Relaxed surfaces of KMo2O4 (P-1)

Miller indices refer to the conventional cell with roughly a = 5.8 Å, b = 5.0 Å, c = 6.8 Å, alpha = 82.9°, beta = 77.7°, gamma = 90.0°. A slab's termination, or an adsorbate's site, needn't be the most stable one. Unless it was free, the lattice is the bulk crystal's, which may come from another functional.

A (01-2) slab (14 K, 28 Mo and 56 O atoms), relaxed in r2SCAN with the first 28 atoms held:
98
Lattice="5.7408 0 0 1.6986 13.2034 0 0 0 35.0461" pbc="T T F"
O 5.84 7.377 15.42
Mo 5.681 5.217 15.522
Mo 3.125 5.338 15.524
O 2.965 7.362 15.564
O 2.717 3.373 15.755
K 4.523 12.235 15.797
O 5.548 3.239 16.063
O 4.658 9.699 16.437
K 5.683 0.702 16.702
O 1.749 9.564 16.744
O 1.5 5.575 16.936
Mo 1.34 7.599 16.976
Mo 4.525 7.72 16.978
O 4.366 5.56 17.08
O 6.076 11.749 17.967
Mo 5.916 9.588 18.068
Mo 3.361 9.71 18.07
O 3.201 11.734 18.111
K 3.06 3.403 18.344
O 2.952 7.745 18.302
O 5.783 7.61 18.609
O 3.196 0.867 18.984
K 5.918 5.074 19.249
O 0.286 0.732 19.291
O 1.736 9.946 19.482
Mo 1.576 11.971 19.522
Mo 4.761 12.092 19.524
O 4.602 9.932 19.626
O 4.272 7.165 8.211
O 1.454 7.25 8.164
K 5.467 12.216 8.324
O 5.691 9.756 8.78
O 2.836 9.822 8.991
Mo 5.828 7.842 9.257
Mo 2.993 7.915 9.408
O 7.084 11.806 10.326
Mo 1.271 9.677 10.39
Mo 4.357 9.718 10.426
O 4.255 11.783 10.526
K 3.837 3.322 10.77
O 1.487 7.602 10.77
O 4.444 7.555 10.791
O 4.188 0.925 11.331
O 1.31 0.829 11.638
O 2.794 10.029 11.844
Mo 2.611 12.076 11.848
Mo 5.789 12.146 11.888
K 6.179 5.623 11.98
O 5.705 9.993 11.979
O 5.596 3.039 12.845
Mo 5.466 0.849 12.955
Mo 2.908 0.929 12.974
O 2.739 2.981 13.027
O 4.211 12.171 13.222
K 4.157 8.092 13.354
O 7.076 12.084 13.505
O 4.41 5.358 13.894
O 1.521 5.194 14.2
K 1.366 9.613 14.178
O 1.279 1.207 14.389
Mo 1.107 3.217 14.417
Mo 4.29 3.35 14.426
O 4.154 1.199 14.526
O 4.589 2.906 20.52
Mo 4.453 0.755 20.62
Mo 1.895 0.888 20.629
O 1.723 2.898 20.657
O 3.18 12.115 20.846
K 3.335 7.695 20.868
O 6.032 11.951 21.153
O 3.366 5.225 21.541
K 6.285 9.216 21.692
O 6.231 5.138 21.824
O 0.263 1.125 22.019
Mo 5.835 3.176 22.072
Mo 3.277 3.256 22.091
O 3.147 1.066 22.201
O 4.737 7.315 23.067
K 4.263 11.686 23.066
Mo 2.09 5.233 23.198
Mo 4.653 5.162 23.158
O 1.907 7.28 23.202
O 1.692 3.276 23.408
O 4.555 3.181 23.715
K 4.906 0.784 24.276
O 3.214 9.707 24.276
O 5.998 9.753 24.255
O 6.187 5.526 24.52
Mo 6.085 7.591 24.62
O 3.358 5.503 24.72
Mo 3.43 7.632 24.656
Mo 1.708 9.394 25.638
Mo 4.614 9.467 25.789
O 1.865 7.486 26.055
O 4.75 7.553 26.266
K 4.975 5.093 26.722
O 6.17 10.144 26.835
O 3.247 10.059 26.882
